Relaxed surfaces of Ba6Sn7S20 (C2/c)

Miller indices refer to the conventional cell with roughly a = 24.5 Å, b = 6.4 Å, c = 23.1 Å, beta = 90.1°. A slab's termination, or an adsorbate's site, needn't be the most stable one. Unless it was free, the lattice is the bulk crystal's, which may come from another functional.

A (51-1) slab (60 Ba, 200 S and 70 Sn atoms), relaxed in r2SCAN+rVV10 with the first 84 atoms held:
330
Lattice="20.0999 0 0 -4.9338 23.4703 0 0 0 36.9479" pbc="T T F"
S 4.372 9.848 16.11
S 13.61 2.532 16.16
S 9.562 3.273 16.165
Sn 11.852 4.136 16.191
S 16.029 13.912 16.15
S -2.075 16.723 16.273
S -0.458 11.68 16.387
S 14.053 17.796 16.44
S 14.229 21.916 16.399
S 6.215 2.339 16.677
S 0.626 8.455 16.731
S 1.105 21.689 16.718
S 2.243 3.412 16.844
Sn 8.416 15.999 16.927
S 4.239 6.223 16.967
S 15.896 10.287 17.007
S 10.706 16.862 16.952
S 6.658 17.603 16.957
S 15.46 0.094 17.117
S 12.753 11.861 17.299
S 1.354 18.013 17.284
S -2.624 20.294 17.326
S 18.991 5.187 17.414
S 15.296 6.223 17.37
S 6.568 23.298 17.426
S 8.968 11.572 17.477
Ba 16.474 3.222 17.62
Sn 5.767 7.946 17.556
S 11.575 20.167 17.833
Sn -0.996 22.051 17.832
Sn 4.248 2.718 17.884
S 2.623 12.18 18.024
Sn 1.644 14.471 17.988
Ba 13.494 15.025 18.01
Ba 0.588 0.987 18.098
S 7.553 6.076 18.152
Sn 0.987 10.379 18.2
Sn 13.414 0.925 18.262
S 11.438 5.357 18.271
Ba 17.779 7.991 18.339
Ba 8.326 0.434 18.404
Ba 9.462 8.62 18.473
Ba 5.766 12.182 18.475
Ba 6.902 20.368 18.544
Ba -2.551 12.811 18.608
Sn 14.241 10.423 18.748
S 3.79 15.445 18.677
Sn 1.813 19.877 18.686
S 7.675 14.726 18.796
Ba 1.734 5.777 18.938
S 12.605 8.622 18.924
Ba 14.64 19.815 18.85
Sn 13.584 6.331 18.96
S 3.653 0.635 19.115
Sn 10.979 18.084 19.064
Sn 11.29 22.222 19.116
Ba -1.246 17.58 19.328
Sn 9.461 12.856 19.392
S 6.26 9.23 19.47
S 16.337 15.615 19.534
S 3.726 20.974 19.522
S 17.852 0.508 19.622
S 2.475 8.941 19.649
S -0.068 14.579 19.578
S 13.874 2.789 19.664
S -0.232 20.708 19.831
S -0.668 10.515 19.941
S 8.569 3.199 19.991
S 4.522 3.94 19.996
Sn 6.811 4.803 20.021
S 10.989 14.579 19.981
S 12.984 17.39 20.104
S 14.602 12.347 20.217
S 9.189 22.583 20.23
S 9.012 18.463 20.271
S 1.175 3.006 20.508
S -3.935 22.356 20.549
S 15.686 9.122 20.561
S 17.303 4.079 20.675
S -0.802 6.89 20.798
S 10.855 10.954 20.838
Sn 3.376 16.666 20.757
S 5.666 17.53 20.783
S 1.618 18.27 20.788
Sn 4.951 10.699 7.729
S 8.893 2.041 8.303
S 5.894 12.765 8.691
S 16.669 0.805 9.03
S -3.013 16.679 8.972
S 12.827 2.16 9.067
S 10.661 6.855 9.16
S 0.747 15.361 9.3
S 0.34 22.238 9.342
S 2.894 10.482 9.369
S 11.403 20.038 9.404
S 6.219 9.011 9.475
S 12.726 10.442 9.627
S 5.321 4.758 9.732
S 7.682 18.693 9.74
Sn 11.852 12.966 9.815
S 1.849 18.945 9.814
S -3.583 21.813 9.82
S -1.353 10.049 10.026
Sn 14.68 1.179 10.091
Ba 6.427 1.906 10.102
S 9.176 3.16 10.064
Ba 10.579 0.402 10.17
Sn -1.559 15.394 10.192
Ba 7.842 6.448 10.494
Sn 11.42 8.638 10.466
Ba 3.527 13.332 10.487
Sn 9.229 20.231 10.556
S 1.32 4.177 10.708
Sn -1.616 22.671 10.743
Ba 13.512 22.548 10.811
S 16.694 5.526 10.851
Ba -0.452 7.051 10.925
Sn 4.282 9.166 10.902
Ba 7.625 11.52 10.871
S 14.186 13.407 10.967
Ba -3.227 18.928 10.982
Ba 11.926 4.436 11.128
Ba 15.685 10.523 11.116
Sn 1.359 16.879 11.081
S 8.627 22.508 11.067
Sn 3.485 4.957 11.184
S 2.691 7.353 11.162
S -2.393 13.415 11.179
S 12.146 16.238 11.176
Ba 4.911 18.707 11.206
Sn 1.369 20.906 11.217
Sn 12.123 18.641 11.267
S 10.234 13.11 11.713
S 3.709 1.262 11.807
Sn -0.651 11.445 11.765
Ba 8.915 16.038 11.85
S 2.986 22.625 11.791
S 6.363 14.248 11.908
S 16.738 7.216 12.045
S 12.854 7.482 12.089
S 9.715 9.19 12.128
S 3.299 16.146 12.172
S -0.787 16.946 12.231
S 18.584 2.039 12.257
S 14.636 2.41 12.279
S 13.971 19.633 12.267
Sn 16.755 3.593 12.433
S 0.913 13.139 12.378
S -0.738 21.005 12.464
S 4.578 10.978 12.565
S 10.071 19.033 12.587
Sn 13.735 14.951 12.687
S 11.321 1.728 12.909
S 5.741 7.745 12.886
S 6.173 21.104 12.894
S 9.343 5.521 13.04
S 15.838 16.228 13.039
S 7.235 2.746 13.094
S 0.772 9.566 13.182
S -4.544 22.973 13.295
S 2.439 19.631 13.358
S 3.987 4.49 13.507
S 6.466 17.385 13.459
S 11.632 22.665 13.535
Ba 1.404 2.711 13.59
S 0.177 5.613 13.624
Sn 10.842 7.28 13.631
S 17.718 11.195 13.565
S 13.968 10.787 13.749
Sn 9.3 2.089 14.032
Sn 4.043 21.394 13.966
S 7.71 11.416 14.129
S -3.357 19.501 14.051
Ba 5.578 0.378 14.234
Sn 6.741 13.679 14.172
Ba -1.533 14.268 14.224
Sn 18.438 0.41 14.338
S 12.59 5.358 14.314
Sn 6.027 9.638 14.341
Ba 2.798 7.297 14.412
Ba 8.474 23.292 14.432
Ba 10.846 11.531 14.495
S 16.408 4.677 14.592
S 12.767 14.216 14.728
Ba 14.427 7.857 14.824
Ba 2.5 12.061 14.789
Sn -0.839 9.737 14.942
S 8.869 14.727 14.875
Sn 6.858 19.263 14.87
Ba 12.027 19.891 14.885
Ba 6.758 5.174 15.038
Ba -0.353 19.115 15.039
Sn 18.546 5.736 15.166
S 17.565 8.013 15.195
Sn 16.011 17.396 15.219
S 3.695 23.44 15.222
Sn -3.778 21.579 15.292
Ba 3.849 16.878 15.461
S 11.265 8.543 15.585
Sn 14.522 12.158 15.591
S 4.999 13.877 15.722
S 1.307 14.936 15.685
S 8.755 20.386 15.707
S 18.918 2.166 15.832
S -2.128 23.305 15.786
S 7.534 8.279 15.858
S 4.771 20.029 15.97
S 10.457 0.773 20.978
S 7.694 12.523 21.09
S -3.69 18.636 21.116
S 6.473 0.416 21.241
S 10.229 6.925 21.226
S 12.422 20.967 21.162
S 13.92 5.866 21.263
Sn 0.706 8.644 21.356
S 3.963 12.259 21.363
Ba 11.379 3.924 21.487
Sn 19.316 3.406 21.729
S 6.599 20.833 21.726
Sn 14.072 22.693 21.656
S -2.337 12.789 21.753
Sn 16.781 15.066 21.781
Ba 15.581 1.687 21.909
Ba 8.469 15.628 21.91
Sn 16.067 11.065 22.006
Ba 3.201 0.911 22.063
Sn 8.37 1.539 22.078
S 6.359 6.075 22.073
Ba 0.801 12.945 22.124
S 2.461 6.586 22.22
Ba 12.728 8.741 22.158
S -1.18 16.125 22.356
Ba 4.382 9.271 22.453
Ba 12.43 13.505 22.536
Ba 1.82 20.98 22.516
Sn 9.201 11.164 22.606
S 2.637 15.444 22.634
Sn -3.21 20.392 22.61
Ba 16.76 6.534 22.724
Ba 9.65 20.424 22.713
Sn 8.487 7.123 22.776
S 7.518 9.386 22.819
S 18.585 1.301 22.897
Sn 5.928 18.713 22.916
Sn 6.251 22.878 22.982
S 1.26 10.015 23.199
Sn 4.386 13.522 23.317
S 15.05 15.189 23.324
S 17.61 9.607 23.383
S 11.24 16.312 23.441
Ba 13.824 18.091 23.358
S -1.338 21.608 23.413
S 8.762 3.417 23.488
S 12.789 1.171 23.59
S 14.838 21.299 23.652
S 14.456 11.236 23.766
S -0.61 4.574 23.908
S 5.885 15.281 23.908
S 7.992 18.056 23.854
S 3.907 19.074 24.038
S 9.487 13.057 24.062
S 4.121 23.169 24.053
Sn 1.492 5.851 24.261
S 5.157 1.769 24.361
S 10.65 9.824 24.383
Sn -1.527 17.209 24.514
S 11.032 23.267 24.484
S 14.315 7.663 24.57
S 1.256 1.17 24.681
S 16.015 3.856 24.717
S 0.592 18.392 24.669
S -3.356 18.763 24.691
S 11.929 4.656 24.776
S 5.513 11.612 24.82
S 2.374 13.32 24.859
S -1.51 13.586 24.903
S 8.864 6.554 25.04
Ba 6.313 4.764 25.098
S 11.518 19.54 25.141
S 4.994 7.692 25.235
Sn 15.879 9.357 25.183
S 7.308 21.647 25.157
Ba 10.316 2.095 25.742
Sn 3.104 2.161 25.681
Sn 8.925 23.367 25.731
S 3.082 4.564 25.772
S 17.62 7.387 25.768
Ba -0.458 10.279 25.832
S 12.537 13.449 25.786
Sn 11.742 15.845 25.764
Ba 3.302 16.366 25.819
Sn 13.868 3.923 25.867
S 1.667 21.764 25.881
Ba 18.455 1.874 25.966
S 1.042 7.395 25.98
Sn 10.946 11.636 26.046
Ba 15.68 13.751 26.023
Ba 7.602 9.282 26.077
S -1.466 15.276 26.097
Ba -3.218 21.724 26.137
S 13.908 16.625 26.24
Sn 11.909 21.602 26.204
Sn 5.999 0.571 26.392
Ba 11.7 7.47 26.461
Sn 3.808 12.164 26.482
Ba 7.385 14.354 26.454
Sn 16.786 5.408 26.756
Ba 8.801 18.896 26.846
Ba 4.648 20.4 26.778
S 16.581 10.753 26.921
S 6.052 17.642 26.884
Sn 0.548 19.623 26.857
S 13.379 1.857 27.134
Sn 3.376 7.836 27.133
S 13.877 22.459 27.128
S 7.545 2.109 27.208
S 9.907 16.044 27.216
S 2.502 10.36 27.321
S 3.824 0.764 27.544
S 9.009 11.791 27.473
S 14.481 5.441 27.648
S 12.334 10.32 27.579
S 9.954 22.034 27.606
S 4.567 13.947 27.788
S 2.401 18.642 27.881
S -1.442 19.997 27.917
S 18.241 4.123 27.976
S 9.334 8.037 28.257
S 6.334 18.761 28.645
Sn 10.277 10.103 29.219

A (31-2) slab (36 Ba, 120 S and 42 Sn atoms), relaxed in r2SCAN+rVV10 with the first 136 atoms held:
198
Lattice="15.5534 0 0 7.8746 25.2548 0 0 0 34.1426" pbc="T T F"
Sn 9.935 4.378 12.26
Ba 13.913 1.874 12.375
S 18.69 18.053 12.501
Ba 9.515 23.381 12.567
Sn 13.493 20.876 12.681
S 8.919 10.985 12.81
Ba 3.912 10.251 12.906
S 16.747 8.568 12.993
S 4.365 0.424 13.091
S 14.658 4.887 13.14
Ba 7.891 7.833 13.082
Sn 13.032 6.625 13.179
S 10.876 14.41 13.236
S 19.286 21.372 13.224
Sn 9.444 0.389 13.293
S 6.015 12.893 13.42
S 15.661 20.238 13.371
Sn 16.245 13.054 13.507
S 15.542 23.991 13.617
Ba 6.369 3.118 13.722
Ba 2.267 5.599 13.691
S 10.772 6.013 13.89
S 10.084 17.895 14.004
Sn 20.156 23.45 13.985
S 9.572 2.699 14.066
S 22.26 24.509 14.067
S 1.027 2.556 14.212
S 11.902 21.715 14.176
S 17.038 15.216 14.339
S 13.578 17.688 14.398
S 14.627 11.515 14.487
Sn 11.88 16.039 14.614
S 6.323 18.955 14.607
Sn 19.588 18.071 14.686
Ba 11.472 11.726 14.782
Ba 8.047 15.549 14.76
S 13.196 8.321 14.935
Sn 15.485 9.204 14.856
Sn 7.64 11.237 14.928
S 5.941 9.588 15.144
S 20.446 15.761 15.055
S 18.035 12.06 15.203
S 18.493 24.719 15.33
S 7.617 5.561 15.366
S 12.813 2.767 15.475
S 9.436 9.381 15.538
S 9.947 24.577 15.476
Sn 14.918 3.826 15.557
S 8.748 21.263 15.652
Ba 13.151 24.158 15.82
S 3.978 3.285 15.925
Ba 17.253 21.677 15.851
Sn 18.828 14.221 16.035
S 13.504 14.383 16.122
Sn 2.201 1.632 16.249
S 3.859 7.038 16.171
S 15.787 5.904 16.318
S 8.644 12.865 16.306
Sn 6.488 20.651 16.363
S 20.415 22.388 16.402
S 7.28 1.597 16.451
S 18.326 18.708 16.549
Ba 11.629 19.443 16.46
Ba 15.608 17.025 16.636
S 10.601 16.29 16.732
Sn 6.026 6.399 16.861
Ba 10.005 3.895 16.975
S 16.383 9.223 17.041
S 14.782 20.074 17.101
Ba 13.285 0.147 17.167
Sn 9.585 22.897 17.282
S 5.011 13.006 17.411
Ba 15.557 12.272 17.507
S 12.839 10.589 17.593
S 16.01 2.445 17.692
S 10.75 6.908 17.74
Ba 3.983 9.854 17.683
Sn 9.124 8.646 17.779
S 6.967 16.431 17.837
S 15.378 23.393 17.825
Sn 5.535 2.41 17.893
S 17.661 14.914 18.021
S 11.753 22.259 17.972
Sn 12.337 15.075 18.108
S 3.759 0.757 18.218
Ba 2.461 5.139 18.323
Ba 13.912 7.62 18.291
S 6.864 8.034 18.49
Sn 8.373 0.216 18.585
S 21.729 19.916 18.605
S 10.477 1.275 18.668
S 5.664 4.72 18.666
S 12.672 4.577 18.813
S 7.994 23.736 18.777
S 13.13 17.237 18.94
S 9.67 19.709 18.999
S 10.719 13.536 19.088
Sn 7.971 18.06 19.215
S 17.969 20.976 19.207
Sn 15.68 20.092 19.287
Ba 7.564 13.747 19.382
Ba 19.693 17.57 19.361
S 9.288 10.341 19.536
Sn 11.577 11.225 19.456
Sn 19.285 13.258 19.529
S 17.587 11.609 19.744
S 16.538 17.782 19.655
S 14.126 14.081 19.803
S 6.71 1.486 19.93
S 3.709 7.582 19.967
S 13.718 1.343 20.077
S 8.905 4.788 20.076
S 5.528 11.402 20.138
Sn 11.009 5.847 20.158
S 20.393 23.284 20.253
Ba 1.368 0.924 20.42
S 15.623 5.306 20.525
Ba 13.344 23.698 20.452
Sn 14.92 16.242 20.636
S 9.596 16.404 20.722
Sn 13.847 3.653 20.85
S 15.504 9.058 20.771
S 11.879 7.925 20.918
S 4.736 14.886 20.906
Sn 18.133 22.672 20.964
S 16.507 24.409 21.003
S 3.372 3.618 21.052
Ba 7.721 21.463 21.06
Ba 11.699 19.046 21.237
S 14.418 20.729 21.15
S 6.692 18.311 21.333
Sn 17.671 8.42 21.462
Ba 6.097 5.916 21.576
S 12.475 11.244 21.642
Ba 9.377 2.168 21.768
Sn 21.23 24.918 21.882
S 15.145 12.118 8.636
S 5.805 17.158 9.099
S 4.7 0.559 9.615
S 7.127 13.736 9.799
S 17.142 15.729 9.813
Sn 15.999 13.709 10.049
S 9.937 16.878 10.047
Sn 7.618 16.189 10.235
S 6.087 9.959 10.806
S 13.81 22.528 10.798
S 11.614 3.561 10.916
S 1.082 0.801 10.998
Ba 14.69 10.322 11.111
S 8.011 1.055 11.222
Sn 3.253 1.694 11.191
S 12.929 7.921 11.229
S 12.623 19.143 11.158
Ba 21.397 19.453 11.398
S 8.808 20.511 11.403
Ba 16.99 22.442 11.415
Sn 7.107 11.981 11.476
Sn 13.936 24.913 11.472
S 17.574 12.336 11.586
Ba 19.806 15.202 11.563
S 3.884 3.91 11.709
S 7.776 5.114 11.662
Sn 10.247 18.652 11.729
S 19.15 24.768 11.918
S 14.459 13.956 12.004
Ba 15.537 17.235 12.082
S 6.825 16.764 12.395
S 8.787 12.533 21.747
Ba 15.628 12.062 22.061
S 16.706 15.34 22.138
S 12.014 4.529 22.224
S 3.852 0.132 22.433
Sn 5.364 10.645 22.414
S 7.835 24.183 22.481
Ba 11.359 14.095 22.58
S 13.591 16.961 22.557
Sn 1.676 4.384 22.67
Ba 14.175 6.855 22.727
S 6.804 8.785 22.739
Ba 9.768 9.844 22.745
Sn 8.505 17.316 22.667
S 15.279 2.987 22.921
S 18.236 21.376 22.914
Sn 4.484 2.347 22.952
S 18.542 10.154 22.984
Ba 16.475 18.975 23.032
S 6.655 3.24 23.145
S 11.676 0.48 23.226
S 17.355 6.769 23.345
S 9.524 19.337 23.337
Sn 7.994 13.107 23.908
S 5.675 12.418 24.096
Sn 15.166 15.587 24.093
S 14.023 13.568 24.33
S 8.484 15.561 24.344
S 3.037 3.483 24.528
S 9.807 12.139 25.044
S 16.02 17.179 25.506

A (31-2) slab (60 Ba, 200 S and 70 Sn atoms), relaxed in r2SCAN+rVV10 with the first 138 atoms held:
330
Lattice="15.5534 0 0 7.8746 25.2548 0 0 0 43.3439" pbc="T T F"
Sn 6.026 6.399 16.861
Ba 10.005 3.895 16.975
S 16.383 9.223 17.041
S 14.782 20.074 17.101
Ba 13.285 0.147 17.167
Sn 9.585 22.897 17.282
S 5.011 13.006 17.411
Ba 15.557 12.272 17.507
S 12.839 10.589 17.593
S 16.01 2.445 17.692
S 10.75 6.908 17.74
Ba 3.983 9.854 17.683
Sn 9.124 8.646 17.779
S 6.967 16.431 17.837
S 15.378 23.393 17.825
Sn 5.535 2.41 17.893
S 17.661 14.914 18.021
S 11.753 22.259 17.972
Sn 12.337 15.075 18.108
S 3.759 0.757 18.218
Ba 2.461 5.139 18.323
Ba 13.912 7.62 18.291
S 6.864 8.034 18.49
Sn 8.373 0.216 18.585
S 21.729 19.916 18.605
S 10.477 1.275 18.668
S 5.664 4.72 18.666
S 12.672 4.577 18.813
S 7.994 23.736 18.777
S 13.13 17.237 18.94
S 9.67 19.709 18.999
S 10.719 13.536 19.088
Sn 7.971 18.06 19.215
S 17.969 20.976 19.207
Sn 15.68 20.092 19.287
Ba 7.564 13.747 19.382
Ba 19.693 17.57 19.361
S 9.288 10.341 19.536
Sn 11.577 11.225 19.456
Sn 19.285 13.258 19.529
S 17.587 11.609 19.744
S 16.538 17.782 19.655
S 14.126 14.081 19.803
S 6.71 1.486 19.93
S 3.709 7.582 19.967
S 13.718 1.343 20.077
S 8.905 4.788 20.076
S 5.528 11.402 20.138
Sn 11.009 5.847 20.158
S 20.393 23.284 20.253
Ba 1.368 0.924 20.42
S 15.623 5.306 20.525
Ba 13.344 23.698 20.452
Sn 14.92 16.242 20.636
S 9.596 16.404 20.722
Sn 13.847 3.653 20.85
S 15.504 9.058 20.771
S 11.879 7.925 20.918
S 4.736 14.886 20.906
Sn 18.133 22.672 20.964
S 16.507 24.409 21.003
S 3.372 3.618 21.052
Ba 7.721 21.463 21.06
Ba 11.699 19.046 21.237
S 14.418 20.729 21.15
S 6.692 18.311 21.333
Sn 17.671 8.42 21.462
Ba 6.097 5.916 21.576
S 12.475 11.244 21.642
S 10.874 22.095 21.702
Ba 9.377 2.168 21.768
Sn 21.23 24.918 21.882
S 16.656 15.027 22.011
Ba 11.649 14.293 22.107
S 8.931 12.61 22.194
S 12.102 4.466 22.292
S 6.842 8.929 22.341
Ba 15.628 11.875 22.284
S 3.595 0.159 22.426
Sn 5.216 10.667 22.38
S 18.613 18.452 22.437
Sn 1.627 4.431 22.494
S 13.752 16.935 22.622
S 7.845 24.28 22.573
Sn 8.428 17.096 22.708
S 15.404 2.778 22.819
Ba 14.106 7.159 22.923
Ba 10.004 9.641 22.892
S 18.509 10.055 23.091
Sn 4.464 2.237 23.186
S 17.821 21.936 23.206
S 6.569 3.296 23.268
S 17.309 6.741 23.267
S 11.765 0.502 23.377
S 8.764 6.598 23.414
S 9.222 19.257 23.541
S 21.315 21.73 23.6
S 6.811 15.557 23.689
Sn 19.616 20.081 23.815
S 14.06 22.997 23.808
Sn 11.771 22.113 23.887
Ba 19.209 15.768 23.983
Ba 15.784 19.591 23.961
S 5.38 12.362 24.137
Sn 7.669 13.246 24.057
Sn 15.377 15.279 24.129
S 13.678 13.63 24.345
S 12.629 19.803 24.256
S 10.218 16.102 24.404
S 2.802 3.506 24.531
S 15.354 9.603 24.567
S 9.81 3.364 24.678
S 4.997 6.808 24.676
S 17.173 13.423 24.739
Sn 7.101 7.868 24.758
S 8.61 0.05 24.854
Ba 13.013 2.945 25.021
Ba 1.562 0.464 25.053
S 11.715 7.326 25.126
Sn 11.012 18.263 25.236
S 21.241 18.425 25.323
S 11.596 11.079 25.372
Sn 9.938 5.673 25.45
S 7.971 9.945 25.519
S 16.381 16.907 25.507
S 4.724 1.176 25.604
Sn 14.225 24.693 25.564
S 15.017 5.638 25.652
Ba 19.366 23.484 25.661
Ba 7.791 21.067 25.837
S 10.51 22.75 25.751
S 18.337 20.332 25.933
Sn 13.763 10.441 26.062
Ba 17.742 7.937 26.177
S 8.566 13.265 26.243
S 22.519 24.116 26.303
Ba 5.469 4.189 26.369
Sn 9.448 1.684 26.483
S 15.315 12.042 8.638
S 5.853 17.063 9.18
S 4.505 0.645 9.533
S 17.156 15.739 9.763
S 7.199 13.667 9.858
Sn 16.084 13.688 10.039
S 9.966 16.775 10.1
Sn 7.657 16.097 10.339
S 13.74 22.55 10.555
S 11.682 3.556 10.776
S 6.298 9.915 10.957
S 12.557 19.053 11.046
Ba 14.744 10.327 11.137
S 0.965 0.67 11.158
S 7.939 0.848 11.152
S 12.679 8.094 11.218
Ba 16.933 22.574 11.233
Sn 3.095 1.628 11.264
S 8.775 20.465 11.299
Sn 13.747 24.89 11.259
S 7.928 5.147 11.542
Ba 19.83 15.166 11.458
Ba 21.397 19.358 11.451
Sn 7.274 11.967 11.576
S 17.69 12.422 11.637
S 3.717 3.858 11.689
Sn 10.207 18.626 11.681
S 14.496 13.932 11.947
S 19.085 24.88 11.888
Ba 15.509 17.166 12.066
Sn 10.029 4.284 12.177
Ba 13.735 1.888 12.417
S 18.688 17.971 12.436
Sn 13.454 20.878 12.406
S 6.889 16.644 12.511
Ba 9.391 23.209 12.719
S 9.181 11.153 12.89
S 15.689 20.224 12.9
Ba 8.241 7.871 13.047
S 16.844 8.531 12.973
Ba 4.034 10.318 13.004
S 19.269 21.397 12.982
S 4.407 0.333 13.07
S 14.6 4.988 13.099
Sn 12.927 6.732 13.08
Sn 9.342 0.311 13.31
Ba 6.343 3.153 13.4
S 10.787 14.439 13.362
S 6.09 12.842 13.513
Sn 16.278 13.103 13.523
S 15.595 23.786 13.725
Ba 2.162 5.486 13.806
S 10.783 5.922 13.925
Sn 20.067 23.484 13.86
S 22.239 24.41 13.944
S 9.431 2.637 14.01
S 9.995 18.031 14.017
S 11.996 21.713 14.055
S 0.922 2.564 14.235
S 14.638 11.371 14.249
S 16.921 15.254 14.385
S 13.551 17.701 14.466
Sn 11.716 16.2 14.568
Sn 19.578 17.943 14.641
S 6.297 18.908 14.68
S 20.396 15.612 14.823
Sn 15.518 9.073 14.868
Sn 7.691 11.22 14.941
S 13.245 8.269 15.026
Ba 8.086 15.486 15.012
S 6.056 9.486 15.13
Ba 11.471 11.987 15.109
S 7.535 5.57 15.283
S 17.982 12.078 15.251
S 18.519 24.716 15.346
S 12.763 2.759 15.484
Sn 14.837 3.866 15.534
S 9.968 24.582 15.478
S 9.544 9.423 15.564
S 8.721 21.266 15.659
Ba 17.217 21.665 15.72
Ba 13.203 24.148 15.793
S 3.977 3.27 15.869
Sn 18.836 14.233 16.038
S 3.861 7.051 16.118
Sn 2.189 1.649 16.244
S 13.518 14.363 16.153
S 15.772 5.899 16.345
S 20.353 22.378 16.325
S 7.26 1.621 16.43
Ba 11.632 19.501 16.429
Sn 21.982 20.669 16.363
S 8.621 12.765 16.465
S 18.292 18.632 16.469
Ba 15.555 16.987 16.702
S 10.612 16.37 16.798
S 12.736 16.968 26.546
Ba 7.794 16.352 26.642
S 8.214 6.463 26.914
Ba 11.717 13.837 26.915
S 5.056 14.707 26.874
S 14.727 20.574 26.879
S 15.255 2.185 26.999
S 18.548 10.961 27.019
Sn 16.919 12.669 26.981
Sn 13.285 6.434 27.1
S 11.613 1.033 27.226
S 9.83 18.976 27.191
Sn 20.066 19.106 27.306
S 11.496 4.814 27.475
Ba 10.146 9.19 27.55
Ba 6.132 11.674 27.624
S 14.627 12.072 27.685
Sn 16.19 4.218 27.809
S 13.805 23.915 27.78
S 2.711 5.325 27.86
S 13.38 8.756 27.866
S 4.829 8.622 27.998
S 7.939 2.514 28.06
S 20.92 21.26 28.092
Ba 11.877 21.352 28.235
S 17.293 23.853 28.214
Ba 15.262 17.853 28.332
S 10.103 25.07 28.318
Sn 15.658 22.119 28.403
S 18.505 17.726 28.521
Sn 7.831 24.266 28.476
S 17.051 14.43 28.664
Sn 19.324 15.395 28.703
Sn 11.633 17.138 28.776
S 9.797 15.638 28.878
S 6.428 18.085 28.959
S 14.552 5.52 29.109
S 8.71 21.968 29.095
S 6.043 5.447 29.334
S 11.353 11.626 29.289
S 13.353 15.307 29.327
S 4.691 2.162 29.419
S 16.663 8.929 29.4
Ba 13.312 2.598 29.538
Sn 3.282 9.855 29.484
S 7.754 9.553 29.619
Sn 7.071 20.236 29.821
S 17.258 20.496 29.83
Ba 9.131 4.93 29.944
Sn 6.132 7.773 30.034
S 12.562 18.899 29.982
S 16.427 3.096 30.245
Ba 7.233 0.212 30.297
Sn 2.546 1.352 30.263
S 11.067 7.751 30.274
Ba 19.315 23.02 30.34
S 4.08 11.941 30.362
S 7.659 13.115 30.444
S 22.058 24.808 30.371
S 14.167 22.186 30.454
Ba 13.958 10.129 30.624
S 16.46 16.694 30.833
Ba 17.292 6.196 30.927
Sn 9.895 12.461 30.938
S 20.214 15.368 30.908
Sn 5.445 3.799 31.167
Ba 7.839 16.172 31.278
S 8.853 19.406 31.397
S 4.263 8.458 31.456
S 11.757 4.225 31.655
Sn 13.141 14.712 31.662
S 21.212 20.917 31.706
S 7.546 2.937 31.802
Sn 16.074 21.371 31.768
Ba 17.505 13.981 31.893
Ba 19.072 18.172 31.886
S 14.573 12.873 32.045
Sn 12.379 6.455 32.08
Sn 9.602 8.448 32.085
Ba 6.416 10.765 32.111
S 10.67 25.244 32.126
S 7.535 7.236 32.192
S 14.509 7.414 32.186
Ba 8.605 23.012 32.207
S 10.791 14.285 32.298
S 17.05 23.424 32.387
S 3.792 4.528 32.568
S 9.608 10.789 32.788
Sn 15.692 17.242 33.005
S 13.383 16.563 33.244
Sn 7.265 19.651 33.305
S 16.149 19.671 33.486
S 6.192 17.599 33.58
S 10.968 7.438 33.811
S 17.496 16.276 34.164
S 8.034 21.296 34.706
